Relaxed structures: Fm-3m ZrC(100) on Pm-3m CsPbF3(100)

2 cells of ZrC(100) on 1 of CsPbF3(100), with [010] along [010]; the film is strained by +2.0% and +2.0% in the plane and −0.7% along its normal. The learned potential PET-MAD placed the film on the substrate, for up to three pairs of terminations. DFT then relaxed up to 6 Å on each side of the interface, with the rest of the substrate held and the rest of the film rigid, and the same atoms of each slab alone.

The interface (10 C, 4 Cs, 12 F, 4 Pb and 10 Zr atoms), relaxed in r2SCAN+rVV10:
40
Lattice="4.8015 0 0 0 4.8015 0 0 0 43.2" pbc="T T F"
F 2.376 2.401 7.232
Cs 0.022 0.003 7.396
F 2.346 0.023 9.423
F 0.057 2.371 9.418
Pb 2.434 2.416 9.531
Cs 0 0 12.072
F 2.401 2.401 12.072
F 2.401 0 14.472
F 0 2.401 14.472
Pb 2.401 2.401 14.472
Cs 0 0 16.873
F 2.401 2.401 16.873
F 2.401 0 19.274
F 0 2.401 19.274
Pb 2.401 2.401 19.274
F 1.943 2.405 21.637
Cs 0.195 4.793 21.569
Pb 3.049 2.354 24.073
F 0.711 2.331 24.432
F 2.979 4.752 24.392
C 3.038 2.348 26.566
Zr 0.635 2.349 26.659
C 0.615 4.743 26.705
Zr 3.043 4.748 26.658
C 0.638 2.346 28.946
C 3.032 4.748 28.942
Zr 3.033 2.347 28.964
Zr 0.637 4.749 28.957
Zr 0.635 2.347 31.289
C 3.036 2.347 31.289
C 0.635 4.748 31.289
Zr 3.036 4.748 31.289
C 0.632 2.346 33.628
Zr 3.034 2.349 33.594
Zr 0.633 4.749 33.594
C 3.033 4.747 33.628
Zr 0.631 2.346 35.861
C 3.037 2.345 35.929
C 0.636 4.746 35.929
Zr 3.032 4.747 35.861

The slab of Pm-3m CsPbF3(100) alone (4 Cs, 12 F and 4 Pb atoms), relaxed in r2SCAN+rVV10:
20
Lattice="4.8015 0 0 0 4.8015 0 0 0 30.24" pbc="T T F"
F 2.376 2.401 6.746
Cs 0.022 0.003 6.91
F 2.346 0.023 8.937
F 0.057 2.371 8.932
Pb 2.434 2.416 9.045
Cs 0 0 11.586
F 2.401 2.401 11.586
F 2.401 0 13.987
F 0 2.401 13.987
Pb 2.401 2.401 13.987
Cs 0 0 16.388
F 2.401 2.401 16.388
F 2.401 0 18.788
F 0 2.401 18.788
Pb 2.401 2.401 18.788
Cs 0 0.002 21.145
F 2.401 2.395 21.283
F 0.005 2.406 23.088
F 2.4 4.801 23.09
Pb 2.398 2.401 23.494

The strained slab of Fm-3m ZrC(100) alone (10 C and 10 Zr atoms), relaxed in r2SCAN+rVV10:
20
Lattice="4.8015 0 0 0 4.8015 0 0 0 22.4" pbc="T T F"
Zr 0.629 2.343 6.628
C 3.032 2.342 6.576
C 0.632 4.743 6.576
Zr 3.03 4.744 6.628
C 0.63 2.342 8.851
Zr 3.031 2.343 8.882
Zr 0.63 4.744 8.882
C 3.031 4.743 8.851
Zr 0.629 2.343 11.201
C 3.03 2.343 11.201
C 0.629 4.744 11.201
Zr 3.03 4.744 11.201
C 0.626 2.342 13.54
Zr 3.029 2.345 13.506
Zr 0.628 4.745 13.506
C 3.027 4.742 13.54
Zr 0.625 2.342 15.774
C 3.031 2.341 15.842
C 0.63 4.742 15.842
Zr 3.026 4.743 15.774

The interface (10 C, 4 Cs, 12 F, 4 Pb and 10 Zr atoms), relaxed in r2SCAN+rVV10:
40
Lattice="4.8015 0 0 0 4.8015 0 0 0 43.2" pbc="T T F"
Pb 2.391 2.399 7.413
F 2.389 0.003 7.823
F 4.801 2.4 7.823
F 2.397 2.399 9.621
Cs 4.796 4.801 9.761
F 2.401 0 12.112
F 0 2.401 12.112
Pb 2.401 2.401 12.112
Cs 0 0 14.512
F 2.401 2.401 14.512
F 2.401 0 16.913
F 0 2.401 16.913
Pb 2.401 2.401 16.913
Cs 0 0 19.314
F 2.401 2.401 19.314
F 0.177 2.403 21.271
F 2.3 0.001 21.382
Pb 2.43 2.402 21.655
Cs 0.044 0.004 23.463
F 1.58 2.404 24.087
Zr 1.583 2.405 26.416
C 1.582 0.004 26.466
C 3.988 2.405 26.471
Zr 3.963 0.004 26.603
Zr 1.574 0.004 28.786
C 3.974 0.004 28.769
C 1.579 2.405 28.765
Zr 3.977 2.405 28.786
C 1.577 0.005 31.113
Zr 3.977 0.005 31.113
Zr 1.577 2.405 31.113
C 3.977 2.405 31.113
Zr 1.575 0.006 33.417
Zr 3.976 2.407 33.417
C 3.975 0.003 33.452
C 1.574 2.404 33.452
Zr 3.974 0.003 35.685
Zr 1.573 2.404 35.685
C 1.578 0.002 35.753
C 3.979 2.403 35.753

The slab of Pm-3m CsPbF3(100) alone (4 Cs, 12 F and 4 Pb atoms), relaxed in r2SCAN+rVV10:
20
Lattice="4.8015 0 0 0 4.8015 0 0 0 30.24" pbc="T T F"
Pb 2.391 2.399 6.814
F 2.389 0.003 7.223
F 4.801 2.4 7.224
F 2.397 2.399 9.022
Cs 4.796 4.801 9.162
F 2.401 0 11.512
F 0 2.401 11.512
Pb 2.401 2.401 11.512
Cs 0 0 13.913
F 2.401 2.401 13.913
F 2.401 0 16.314
F 0 2.401 16.314
Pb 2.401 2.401 16.314
Cs 0 0 18.714
F 2.401 2.401 18.714
F 0.206 2.39 20.789
F 2.219 0.01 21.098
Pb 2.448 2.406 21.115
Cs 0.049 0.01 23.155
F 1.742 2.406 23.405
